Relaxed point defects in KRbCu2Se2 (P-3m1)

Each is one defect in a periodic cell, named by the atoms that it adds and removes. Nearby atoms may have rearranged, and its site needn't be the most stable one. Unless it was free, the lattice is the bulk crystal's, which may come from another functional.

Rb in place of one Se atom (Cu18K9Rb10Se17, charge +3), relaxed in r2SCAN:
54
Lattice="6.254 -3.6107 -9.9957 0 7.2215 -9.9957 6.254 3.6107 9.9957" pbc="T T T"
K 6.258 3.635 -19.907
Rb 6.255 3.489 -15.063
Cu 3.47 4.398 -12.459
Cu 9.045 4.408 -12.464
Se 6.262 -1.213 -12.411
Cu 6.258 1.119 -12.43
Se 4.208 2.295 -12.417
Se 8.302 2.299 -12.422
Se 2.014 6.095 -12.427
Se 10.507 6.101 -12.426
Rb 6.229 6.044 -12.136
K 4.195 -0.013 -9.909
K 8.323 -0.011 -9.91
K 6.26 3.334 -9.907
Cu 6.251 6.014 -7.858
Se 4.171 4.811 -7.788
Se 8.336 4.814 -7.771
Cu 4.168 2.409 -7.616
Cu 8.345 2.41 -7.608
Cu 2.078 6.005 -7.597
Cu 10.431 6.005 -7.601
Cu 6.253 -1.202 -7.487
Se 6.259 1.193 -7.497
Rb 6.252 3.752 -5.199
Rb 4.294 7.155 -5.196
Rb 8.215 7.16 -5.197
Rb 4.052 0.073 -5.092
Rb 8.447 0.069 -5.079
Rb 2.113 3.622 -5.083
Rb 10.402 3.622 -5.081
Cu 6.269 2.043 -2.467
Cu 4.198 4.846 -2.455
Cu 8.31 4.844 -2.451
Se 6.254 6.024 -2.45
Cu 2.04 1.234 -2.434
Cu 10.489 1.236 -2.437
Se 4.072 2.445 -2.429
Se 8.46 2.448 -2.422
Cu 6.253 8.394 -2.435
K 3.914 0.139 0.102
K 8.585 0.13 0.094
K 6.246 3.741 0.103
K 4.269 7.162 0.104
K 8.229 7.166 0.102
Se 6.257 1.203 2.2
Cu 4.164 2.403 2.389
Cu 8.347 2.405 2.38
Se 4.171 4.806 2.42
Se 8.34 4.81 2.4
Cu 6.254 6.013 2.45
Se 6.257 8.416 2.427
Se 2.067 1.203 2.512
Se 10.443 1.2 2.503
Rb 6.258 3.589 4.904

Rb in place of one Se atom (Cu18K9Rb10Se17, charge -1), relaxed in r2SCAN:
54
Lattice="6.254 -3.6107 -9.9957 0 7.2215 -9.9957 6.254 3.6107 9.9957" pbc="T T T"
Rb 6.235 3.531 -15.064
Cu 3.622 4.604 -13.199
Se 6.277 -1.13 -12.462
Cu 8.916 4.612 -12.527
Se 8.298 2.43 -12.371
Se 10.555 6.168 -12.423
Cu 6.201 1.228 -12.331
Se 4.189 2.445 -12.18
Se 2.041 6.145 -12.238
Rb 5.981 5.373 -11.719
K 6.249 -3.511 -9.971
K 8.345 0.01 -9.953
K 2.098 3.658 -10.011
K 6.297 3.156 -9.709
Cu 6.258 5.995 -7.787
Se 4.185 4.796 -7.681
Se 8.353 4.779 -7.73
Cu 10.421 6.03 -7.689
Cu 2.099 6.027 -7.576
Cu 6.231 -1.234 -7.54
Cu 4.162 2.375 -7.511
Cu 8.377 2.376 -7.489
Se 6.272 1.147 -7.416
Rb 8.127 7.077 -5.232
Rb 4.27 7.191 -5.11
Rb 4.113 0.078 -4.951
Rb 6.261 3.587 -4.952
Rb 2.084 3.655 -5.011
Rb 10.436 3.76 -4.994
Rb 8.347 0.012 -4.917
Cu 10.434 1.363 -2.484
Se 8.385 2.539 -2.468
Cu 6.262 1.207 -2.425
Cu 2.104 1.314 -2.372
Se 4.141 2.543 -2.399
Cu 4.172 4.898 -2.408
Cu 8.363 4.9 -2.373
Se 6.255 6.081 -2.425
Cu 6.315 8.45 -2.363
K 8.434 0.145 -0.083
K 6.268 3.595 -0.06
K 4.035 0.204 0.042
K 10.409 3.586 0.033
K 4.248 7.202 0.033
Se 6.248 1.211 2.313
Se 10.413 1.201 2.334
Cu 4.177 2.427 2.428
Cu 8.344 2.408 2.372
Se 4.2 4.819 2.441
Se 8.332 4.814 2.387
Cu 6.264 6.032 2.391
Se 6.263 8.431 2.361
Se 2.091 1.215 2.453
Rb 6.345 3.617 4.993

Rb in place of one Se atom (Cu18K9Rb10Se17, charge +2, atomic moments summing to 0.6 μB), relaxed in r2SCAN:
54
Lattice="6.254 -3.6107 -9.9957 0 7.2215 -9.9957 6.254 3.6107 9.9957" pbc="T T T"
Rb 6.254 3.496 -15.051
Cu 3.526 4.421 -12.47
Cu 8.905 4.496 -12.487
Se 6.267 -1.2 -12.422
Cu 6.293 1.149 -12.428
Se 4.207 2.284 -12.401
Se 8.345 2.31 -12.407
Se 2.013 6.082 -12.421
Se 10.516 6.077 -12.415
Rb 6.172 6.077 -12.092
K 6.256 -3.587 -9.929
K 4.2 -0.02 -9.931
K 8.32 -0.014 -9.926
K 6.266 3.379 -9.921
Cu 6.253 6.01 -7.826
Se 4.168 4.813 -7.739
Se 8.344 4.811 -7.725
Cu 4.168 2.409 -7.621
Cu 8.342 2.409 -7.611
Cu 2.075 6.01 -7.6
Cu 10.432 6.01 -7.605
Cu 6.255 -1.2 -7.499
Se 6.257 1.196 -7.538
Rb 6.253 3.723 -5.177
Rb 4.251 7.177 -5.155
Rb 8.243 7.17 -5.175
Rb 4.072 0.061 -5.09
Rb 8.439 0.064 -5.066
Rb 2.103 3.619 -5.077
Rb 10.415 3.618 -5.072
Cu 6.27 1.978 -2.473
Cu 2.045 1.225 -2.432
Cu 10.499 1.215 -2.441
Se 4.076 2.437 -2.422
Se 8.464 2.443 -2.411
Cu 4.212 4.821 -2.426
Cu 8.312 4.832 -2.443
Se 6.259 6.017 -2.445
Cu 6.263 8.388 -2.427
K 3.947 0.123 0.104
K 8.55 0.108 0.078
K 6.251 3.707 0.088
K 4.237 7.185 0.063
K 8.256 7.177 0.082
Se 6.255 1.202 2.253
Cu 4.162 2.407 2.387
Cu 8.346 2.403 2.377
Se 4.173 4.811 2.393
Se 8.339 4.81 2.382
Cu 6.253 6.017 2.416
Se 6.255 8.416 2.4
Se 2.071 1.203 2.47
Se 10.44 1.202 2.461
Rb 6.256 3.598 4.91

K in place of one Se atom (Cu18K10Rb9Se17, charge +1), loosely relaxed in r2SCAN:
54
Lattice="6.254 -3.6107 -9.9957 0 7.2215 -9.9957 6.254 3.6107 9.9957" pbc="T T T"
K 6.25 3.608 -19.939
Rb 6.258 3.519 -14.979
Se 6.302 -1.233 -12.402
Cu 6.387 1.146 -12.41
Se 4.233 2.224 -12.389
Se 8.422 2.35 -12.406
Cu 3.648 4.397 -12.447
Cu 8.487 4.719 -12.44
Se 2.082 6.031 -12.413
Se 10.508 5.959 -12.412
K 5.862 6.356 -12.209
K 6.288 3.462 -9.989
K 10.422 3.609 -9.993
K 4.225 -0.034 -9.947
K 8.338 0.005 -9.945
Cu 6.249 6.019 -7.753
Se 4.166 4.816 -7.672
Se 6.261 1.205 -7.552
Cu 4.178 2.415 -7.617
Cu 8.339 2.417 -7.592
Se 8.34 4.814 -7.646
Cu 2.072 6.01 -7.568
Cu 10.424 6.007 -7.576
Cu 6.25 -1.194 -7.517
Rb 4.071 0.056 -5.113
Rb 6.255 3.719 -5.144
Rb 8.264 7.172 -5.117
Rb 8.421 0.044 -5.005
Rb 2.102 3.617 -5.038
Rb 10.452 3.596 -5.038
Rb 4.178 7.215 -5.022
Cu 10.554 1.095 -2.421
Cu 2.088 1.18 -2.412
Cu 6.341 2.001 -2.447
Se 4.131 2.399 -2.414
Se 8.535 2.417 -2.396
Cu 4.242 4.786 -2.417
Cu 8.326 4.795 -2.406
Se 6.288 5.991 -2.412
Cu 6.311 8.37 -2.404
K 8.504 0.034 0.03
K 6.252 3.69 0.11
K 8.284 7.183 0.081
K 3.952 0.114 0.17
Se 6.252 1.205 2.32
Se 10.434 1.196 2.448
Cu 4.157 2.413 2.419
Cu 8.345 2.398 2.378
Se 4.167 4.816 2.405
Se 8.339 4.815 2.389
Cu 6.246 6.024 2.414
Se 6.251 8.42 2.408
Se 2.063 1.208 2.483
Rb 6.258 3.587 4.95

K in place of one Se atom (Cu18K10Rb9Se17, charge +3), relaxed in r2SCAN:
54
Lattice="6.254 -3.6107 -9.9957 0 7.2215 -9.9957 6.254 3.6107 9.9957" pbc="T T T"
K 6.258 3.638 -19.904
Rb 6.256 3.493 -15.067
Cu 3.499 4.415 -12.452
Cu 9.024 4.419 -12.454
Se 6.259 -1.211 -12.411
Cu 6.254 1.121 -12.423
Se 4.208 2.3 -12.416
Se 8.299 2.303 -12.419
Se 2.021 6.096 -12.424
Se 10.501 6.103 -12.423
K 6.242 6.03 -12.182
K 4.195 -0.011 -9.907
K 8.322 -0.01 -9.907
K 6.259 3.357 -9.908
Se 4.171 4.813 -7.777
Se 8.339 4.815 -7.761
Cu 6.253 6.013 -7.844
Cu 4.169 2.411 -7.614
Cu 8.343 2.411 -7.607
Cu 2.079 6.008 -7.596
Cu 10.431 6.008 -7.6
Cu 6.254 -1.202 -7.492
Se 6.258 1.194 -7.502
Rb 6.251 3.743 -5.189
Rb 4.288 7.16 -5.192
Rb 8.222 7.165 -5.19
Rb 4.057 0.071 -5.091
Rb 8.444 0.068 -5.083
Rb 2.112 3.623 -5.082
Rb 10.402 3.624 -5.081
Cu 4.197 4.844 -2.452
Cu 2.037 1.235 -2.428
Cu 10.485 1.239 -2.432
Cu 6.263 1.982 -2.449
Se 4.075 2.438 -2.425
Se 8.448 2.439 -2.419
Cu 8.309 4.839 -2.446
Se 6.254 6.025 -2.446
Cu 6.253 8.398 -2.433
K 3.936 0.13 0.1
K 8.568 0.124 0.094
K 6.246 3.735 0.104
K 4.266 7.165 0.107
K 8.233 7.17 0.104
Se 6.257 1.203 2.213
Cu 4.165 2.404 2.389
Cu 8.346 2.406 2.382
Se 4.171 4.809 2.419
Se 8.342 4.811 2.401
Cu 6.255 6.014 2.449
Se 6.257 8.416 2.426
Se 2.07 1.204 2.504
Se 10.441 1.202 2.498
Rb 6.259 3.591 4.904

K in place of one Se atom (Cu18K10Rb9Se17, charge -1), relaxed in r2SCAN:
54
Lattice="6.254 -3.6107 -9.9957 0 7.2215 -9.9957 6.254 3.6107 9.9957" pbc="T T T"
Rb 6.247 3.497 -15.1
Cu 3.767 4.757 -13.164
Cu 9.059 4.516 -12.524
Se 6.258 -1.126 -12.45
Se 8.313 2.386 -12.356
Se 10.536 6.198 -12.42
Cu 6.183 1.237 -12.319
Se 1.978 6.131 -12.278
Se 4.196 2.499 -12.181
K 6.282 5.235 -11.982
K 6.243 -3.514 -9.968
K 2.087 3.677 -10.023
K 6.232 3.295 -9.708
Se 8.33 4.799 -7.684
Cu 6.256 6.041 -7.708
Se 4.174 4.804 -7.637
Cu 2.093 6.032 -7.592
Cu 10.404 6.046 -7.649
Cu 6.245 -1.201 -7.548
Se 6.243 1.172 -7.481
Cu 4.106 2.378 -7.544
Cu 8.329 2.374 -7.522
Rb 4.28 7.178 -5.133
Rb 8.212 7.154 -5.134
Rb 4.137 0.131 -4.962
Rb 2.058 3.641 -5.013
Rb 10.422 3.747 -4.995
Rb 8.298 0.021 -4.919
Rb 6.253 3.579 -4.942
Cu 10.414 1.396 -2.47
Se 8.364 2.539 -2.479
Cu 2.064 1.285 -2.408
Se 4.118 2.501 -2.415
Cu 4.201 4.853 -2.429
Cu 8.387 4.906 -2.365
Se 6.254 6.079 -2.417
Cu 6.247 8.454 -2.353
Cu 6.256 1.066 -2.284
K 6.252 3.551 -0.071
K 4.075 0.096 -0.028
K 8.426 0.163 -0.046
K 2.091 3.598 0.031
K 10.394 3.603 0.03
K 4.242 7.18 0.079
Se 2.086 1.218 2.428
Se 6.252 1.23 2.365
Se 10.42 1.213 2.351
Cu 4.165 2.42 2.423
Cu 8.347 2.413 2.392
Se 8.3 4.817 2.383
Cu 6.246 6.036 2.393
Se 6.254 8.436 2.356
Se 4.168 4.818 2.451
Rb 6.304 3.628 4.992

K in place of one Se atom (Cu18K10Rb9Se17, charge +2, atomic moments summing to 0.6 μB), loosely relaxed in r2SCAN:
54
Lattice="6.254 -3.6107 -9.9957 0 7.2215 -9.9957 6.254 3.6107 9.9957" pbc="T T T"
K 6.257 3.617 -19.917
Rb 6.258 3.514 -15.004
Se 6.295 -1.229 -12.402
Cu 6.346 1.127 -12.399
Se 4.231 2.247 -12.39
Se 8.382 2.326 -12.398
Cu 3.55 4.374 -12.434
Cu 8.657 4.621 -12.433
Se 10.513 6.004 -12.407
Se 2.068 6.06 -12.412
K 5.889 6.292 -12.199
K 6.29 3.435 -9.962
K 4.22 -0.03 -9.925
K 8.333 -0.005 -9.918
Cu 6.251 6.014 -7.781
Se 4.17 4.814 -7.717
Se 8.343 4.812 -7.696
Cu 4.178 2.413 -7.619
Cu 8.341 2.413 -7.597
Cu 2.077 6.008 -7.57
Cu 10.428 6.006 -7.582
Cu 6.253 -1.2 -7.506
Se 6.26 1.2 -7.534
Rb 6.258 3.731 -5.169
Rb 8.246 7.163 -5.153
Rb 4.065 0.064 -5.115
Rb 2.111 3.619 -5.053
Rb 10.438 3.603 -5.05
Rb 4.219 7.194 -5.069
Rb 8.427 0.05 -5.023
Cu 10.544 1.138 -2.419
Cu 2.082 1.204 -2.426
Cu 6.326 2.04 -2.448
Se 4.121 2.408 -2.414
Se 8.521 2.423 -2.398
Cu 4.232 4.801 -2.401
Cu 8.325 4.805 -2.406
Se 6.28 5.999 -2.418
Cu 6.3 8.374 -2.403
K 8.526 0.06 0.046
K 4.213 7.202 0.043
K 6.248 3.71 0.124
K 8.253 7.167 0.108
K 3.932 0.136 0.171
Se 6.254 1.201 2.277
Cu 4.164 2.413 2.419
Cu 8.346 2.399 2.379
Se 4.169 4.814 2.419
Se 8.34 4.813 2.395
Cu 6.249 6.019 2.435
Se 6.254 8.419 2.426
Se 2.068 1.206 2.51
Se 10.437 1.197 2.467
Rb 6.262 3.584 4.934

Cu in place of one Se atom (Cu19K9Rb9Se17, charge +1), relaxed in r2SCAN:
54
Lattice="6.254 -3.6107 -9.9957 0 7.2215 -9.9957 6.254 3.6107 9.9957" pbc="T T T"
K 6.253 3.616 -19.957
Rb 6.253 3.599 -15.005
Se 6.251 -1.199 -12.405
Cu 6.272 1.184 -12.403
Se 4.195 2.397 -12.406
Se 8.328 2.399 -12.401
Cu 4.04 4.751 -12.401
Cu 8.43 4.767 -12.388
Cu 6.264 6.015 -12.392
Se 10.432 6.032 -12.407
Se 2.081 6.065 -12.408
K 4.169 -0.001 -9.979
K 8.335 -0.003 -9.965
K 6.253 3.581 -9.979
Cu 6.256 -1.195 -7.572
Se 6.257 1.206 -7.585
Cu 4.175 2.409 -7.602
Cu 8.336 2.41 -7.6
Se 4.174 4.811 -7.62
Se 8.34 4.812 -7.621
Cu 2.086 6.014 -7.585
Cu 6.255 6.012 -7.632
Cu 10.423 6.016 -7.587
Rb 4.154 0.011 -5.028
Rb 8.352 0.015 -5.018
Rb 2.087 3.611 -5.028
Rb 6.257 3.629 -5.04
Rb 10.417 3.614 -5.016
Rb 4.19 7.211 -5.035
Rb 8.321 7.206 -5.041
Cu 2.061 1.228 -2.403
Cu 10.455 1.198 -2.4
Cu 6.252 1.352 -2.396
Se 4.143 2.396 -2.408
Se 8.365 2.385 -2.411
Cu 4.193 4.803 -2.402
Cu 8.321 4.813 -2.41
Se 6.254 6.02 -2.41
Cu 6.281 8.417 -2.412
K 4.138 0.017 0.031
K 8.37 0.019 0.023
K 6.259 3.635 0.035
K 4.188 7.214 0.029
K 8.324 7.209 0.031
Se 2.082 1.199 2.423
Se 6.257 1.203 2.374
Se 10.433 1.201 2.417
Cu 4.164 2.404 2.4
Cu 8.348 2.402 2.394
Se 4.171 4.811 2.404
Se 8.343 4.81 2.399
Cu 6.255 6.021 2.407
Se 6.256 8.425 2.413
Rb 6.253 3.614 4.96

Cu in place of one Se atom (Cu19K9Rb9Se17, charge -1), loosely relaxed in r2SCAN:
54
Lattice="6.254 -3.6107 -9.9957 0 7.2215 -9.9957 6.254 3.6107 9.9957" pbc="T T T"
Rb 6.243 3.596 -14.956
Cu 4.219 4.777 -12.462
Se 6.261 -1.204 -12.41
Cu 6.238 1.201 -12.393
Se 4.138 2.352 -12.403
Se 8.315 2.419 -12.39
Cu 8.355 4.804 -12.413
Se 2.081 6.011 -12.403
Se 10.394 6.039 -12.414
Cu 6.194 6.061 -12.43
K 6.215 3.634 -10.051
K 2.12 3.616 -10.03
K 10.415 3.615 -10.001
Cu 6.262 -1.202 -7.582
Se 6.258 1.203 -7.6
Cu 4.18 2.407 -7.583
Cu 8.332 2.412 -7.602
Se 4.175 4.81 -7.575
Se 8.343 4.814 -7.603
Cu 2.091 6.019 -7.585
Cu 6.259 6.009 -7.588
Cu 10.426 6.022 -7.598
Rb 2.084 3.612 -4.988
Rb 6.267 3.576 -4.96
Rb 10.423 3.616 -4.992
Rb 4.16 7.223 -4.993
Rb 8.378 7.227 -4.968
Rb 4.225 -0.019 -4.926
Rb 8.306 0.012 -4.948
Cu 2.084 1.207 -2.417
Cu 6.301 1.186 -2.381
Cu 10.415 1.224 -2.424
Se 4.166 2.425 -2.4
Se 8.368 2.462 -2.409
Cu 4.166 4.819 -2.397
Cu 8.31 4.825 -2.409
Se 6.229 6.039 -2.404
Cu 6.243 8.436 -2.408
K 4.218 -0.025 -0.069
K 0.002 0.006 -0.014
K 8.323 0.028 -0.043
K 2.082 3.608 -0.008
K 6.266 3.575 -0.024
K 10.421 3.614 -0.013
Se 2.091 1.199 2.394
Se 6.258 1.198 2.427
Se 10.434 1.204 2.402
Cu 4.167 2.403 2.409
Cu 8.348 2.403 2.411
Se 4.173 4.812 2.399
Se 8.347 4.811 2.423
Cu 6.259 6.023 2.389
Se 6.261 8.426 2.391
Rb 6.257 3.614 5

Cu in place of one Se atom (Cu19K9Rb9Se17, charge -3), relaxed in r2SCAN:
54
Lattice="6.254 -3.6107 -9.9957 0 7.2215 -9.9957 6.254 3.6107 9.9957" pbc="T T T"
Rb 6.304 3.676 -14.902
Cu 4.238 4.864 -12.594
Se 8.362 2.389 -12.463
Cu 6.27 6.025 -12.454
Se 10.449 6.015 -12.474
Se 6.239 -1.198 -12.41
Cu 6.262 1.212 -12.414
Se 4.173 2.399 -12.399
Se 2.065 6.034 -12.292
Cu 8.275 4.851 -12.113
K 2.139 3.635 -10.055
K 4.319 7.144 -10.133
K 8.324 0.025 -10.02
K 6.213 3.611 -10.043
K 10.361 3.653 -10.025
Cu 6.253 -1.206 -7.596
Se 6.253 1.199 -7.64
Cu 4.17 2.406 -7.609
Cu 8.325 2.408 -7.578
Cu 2.093 6.026 -7.584
Cu 6.268 6.004 -7.565
Cu 10.414 6.022 -7.57
Se 4.173 4.812 -7.548
Se 8.348 4.802 -7.473
Rb 4.081 0.043 -4.968
Rb 2.096 3.587 -4.973
Rb 10.445 3.611 -4.961
Rb 4.16 7.227 -4.95
Rb 8.301 -0.067 -4.92
Rb 6.239 3.538 -4.934
Rb 8.395 7.264 -4.932
Cu 6.217 1.129 -2.628
Cu 10.405 1.203 -2.439
Se 8.339 2.422 -2.425
Cu 4.183 4.807 -2.382
Cu 8.35 4.809 -2.396
Se 6.259 6.026 -2.4
Cu 6.27 8.436 -2.396
Cu 2.065 1.212 -2.349
Se 4.13 2.436 -2.298
K 8.321 0.044 -0.059
K 6.266 3.545 -0.064
K 12.478 0 -0.025
K 10.424 3.61 -0.048
Se 2.095 1.198 2.343
Se 6.258 1.199 2.44
Se 10.431 1.198 2.367
Cu 4.166 2.401 2.399
Cu 8.348 2.403 2.386
Se 4.172 4.813 2.402
Se 8.332 4.815 2.357
Cu 6.251 6.029 2.368
Se 6.259 8.431 2.407
Rb 6.284 3.617 5.012

Cu in place of one Se atom (Cu19K9Rb9Se17, charge -2, atomic moments summing to 0.5 μB), relaxed in r2SCAN:
54
Lattice="6.254 -3.6107 -9.9957 0 7.2215 -9.9957 6.254 3.6107 9.9957" pbc="T T T"
Rb 6.277 3.64 -14.927
Cu 4.222 4.82 -12.527
Se 6.251 -1.203 -12.41
Cu 6.252 1.205 -12.404
Se 4.157 2.374 -12.402
Se 8.339 2.405 -12.428
Se 2.062 6.027 -12.358
Cu 6.221 6.046 -12.439
Se 10.415 6.021 -12.446
Cu 8.294 4.832 -12.23
K 4.273 7.166 -10.105
K 8.332 0.011 -10.018
K 2.132 3.63 -10.047
K 6.216 3.625 -10.05
K 10.386 3.637 -10.016
Cu 6.26 -1.205 -7.592
Se 6.257 1.2 -7.616
Cu 4.176 2.407 -7.596
Cu 8.33 2.409 -7.589
Se 4.175 4.811 -7.56
Cu 2.094 6.022 -7.585
Cu 6.265 6.006 -7.568
Cu 10.421 6.022 -7.581
Se 8.347 4.807 -7.531
Rb 2.086 3.603 -4.98
Rb 10.436 3.612 -4.975
Rb 4.152 7.229 -4.965
Rb 4.15 0.018 -4.949
Rb 8.3 -0.034 -4.928
Rb 6.254 3.55 -4.942
Rb 8.392 7.25 -4.946
Cu 6.282 1.161 -2.499
Cu 2.075 1.213 -2.387
Cu 10.413 1.208 -2.434
Se 4.154 2.429 -2.362
Se 8.364 2.447 -2.415
Cu 4.172 4.813 -2.394
Cu 8.328 4.82 -2.399
Se 6.242 6.031 -2.4
Cu 6.25 8.435 -2.402
K 8.321 0.027 -0.054
K 12.497 0.002 -0.025
K 6.264 3.552 -0.049
K 10.424 3.614 -0.032
Se 2.095 1.197 2.366
Se 6.259 1.198 2.435
Se 10.433 1.201 2.386
Cu 4.167 2.401 2.402
Cu 8.349 2.402 2.396
Se 4.174 4.812 2.396
Se 8.339 4.813 2.392
Cu 6.255 6.029 2.374
Se 6.261 8.43 2.395
Rb 6.268 3.617 5.006

One interstitial Cu atom (Cu49K24Rb24Se48, charge +1), relaxed in r2SCAN:
145
Lattice="-6.254 10.8322 -9.9957 -6.254 10.8322 9.9957 12.508 7.2215 -9.9957" pbc="T T T"
Cu 4.134 16.834 -17.604
Cu 6.243 18.048 -17.545
Rb 4.161 14.443 -14.971
Rb 2.08 18.044 -14.97
Rb 6.248 18.049 -14.63
Cu -0.002 12.025 -12.412
Cu 4.172 12.03 -12.405
Cu 8.355 12.044 -12.399
Se -2.078 13.242 -12.412
Se 2.082 13.233 -12.403
Se 6.254 13.235 -12.396
Cu -2.089 15.64 -12.413
Cu 2.057 15.628 -12.383
Se -0.008 16.854 -12.401
Cu 0.001 19.257 -12.406
Se 2.079 20.466 -12.396
Cu 2.102 22.874 -12.398
Cu 6.24 15.623 -12.345
Se 4.144 16.836 -12.334
Cu 4.142 19.248 -12.344
K -2.073 10.832 -10.017
K 2.086 10.824 -10
K 6.239 10.835 -10.013
K 0.003 14.445 -10.006
K 4.153 14.426 -9.989
K -4.162 14.45 -10.015
K 2.062 18.049 -9.989
K 6.248 18.05 -9.971
K -2.09 18.059 -10
K -0.006 21.651 -10.012
Se -2.082 8.417 -7.582
Se 2.08 8.419 -7.58
Se 6.233 8.408 -7.585
Se 10.369 8.452 -7.593
Cu -4.138 9.605 -7.585
Cu -0.008 9.62 -7.579
Cu 4.158 9.638 -7.574
Cu 8.212 9.696 -7.595
Se 0.009 12.016 -7.582
Se 4.163 12.027 -7.593
Se -4.127 12.054 -7.588
Se 8.336 12.051 -7.592
Cu 2.09 13.248 -7.582
Cu 6.231 13.24 -7.603
Cu -6.266 13.278 -7.582
Cu -1.979 13.305 -7.556
Se -6.258 15.646 -7.582
Se 2.075 15.64 -7.592
Se 6.243 15.637 -7.6
Se -2.092 15.664 -7.582
Cu 4.152 16.845 -7.607
Cu -4.183 16.853 -7.579
Cu 0.009 16.863 -7.583
Se -4.174 19.253 -7.58
Se -0.01 19.258 -7.594
Se 4.156 19.25 -7.6
Cu -2.087 20.458 -7.576
Cu 2.07 20.45 -7.605
Se -2.112 22.863 -7.587
Se 2.101 22.858 -7.592
Cu -0.006 23.933 -7.59
Se 0.004 26.424 -7.593
Rb 6.253 3.609 -4.997
Rb -4.16 7.226 -4.969
Rb 0.003 7.22 -4.989
Rb 4.164 7.22 -4.991
Rb -2.083 10.827 -4.97
Rb 2.089 10.831 -4.988
Rb 6.237 10.844 -4.983
Rb -8.332 14.449 -4.97
Rb -4.171 14.445 -4.971
Rb 4.165 14.431 -5.015
Rb 8.34 14.437 -5.009
Rb 0.015 14.451 -4.98
Rb 6.247 18.049 -5.035
Rb -6.253 18.054 -4.989
Rb -2.082 18.057 -4.989
Rb 2.072 18.055 -5.015
Rb 0.001 21.645 -4.984
Rb -4.172 21.659 -4.993
Rb 4.165 21.669 -5.009
Se -0.003 2.421 -2.474
Cu 6.252 15.621 -2.47
Se 4.155 16.841 -2.476
Cu 4.145 19.257 -2.472
Se -10.41 20.455 -2.475
Cu 0.006 4.822 -2.407
Se -2.079 6.026 -2.396
Se 2.087 6.018 -2.401
Cu -2.068 8.432 -2.38
Cu 2.079 8.415 -2.407
Se 0.004 9.631 -2.398
Se 4.165 9.628 -2.404
Cu -4.146 12.047 -2.358
Cu 0.002 12.027 -2.397
Cu 4.172 12.031 -2.408
Se -2.077 13.242 -2.399
Se 2.086 13.237 -2.401
Se 6.258 13.234 -2.408
Cu -2.085 15.641 -2.397
Cu 2.077 15.637 -2.414
Cu -6.237 15.653 -2.38
Se -4.164 16.849 -2.399
Se -8.33 16.852 -2.396
Se -0.002 16.853 -2.402
Cu -4.175 19.247 -2.408
Cu -8.323 19.25 -2.41
Cu 0.001 19.255 -2.409
Se -6.251 20.461 -2.403
Se -2.088 20.459 -2.404
Se 2.081 20.469 -2.411
Se -4.163 9.624 -2.34
Se -6.259 13.248 -2.34
K -2.082 3.617 -0.023
K -4.168 7.22 0.008
K 0.005 7.231 0.009
K -2.08 10.833 0.023
K 2.081 10.823 0.001
K -8.339 14.444 0.009
K -4.165 14.445 0.023
K -0.009 14.438 0
K 4.165 14.437 -0.026
K -10.413 18.053 -0.023
K -6.242 18.052 0.009
K -2.093 18.054 0.001
K 2.076 18.052 -0.028
Cu -2.093 6.018 2.408
Se -2.091 8.417 2.409
Cu -4.187 9.62 2.403
Cu -0.012 9.624 2.42
Se -4.178 12.028 2.407
Se -0.002 12.033 2.409
Cu -6.272 13.232 2.403
Cu -2.099 13.234 2.418
Cu 2.072 13.249 2.407
Se -6.261 15.641 2.409
Se -2.084 15.643 2.41
Se 2.082 15.645 2.401
Cu -8.344 16.847 2.409
Cu -4.181 16.846 2.421
Cu -0.001 16.847 2.413
Rb -2.075 10.828 4.98
Rb -4.167 14.451 4.981
Cu -4.145 12.046 7.511
K -6.249 10.834 9.623
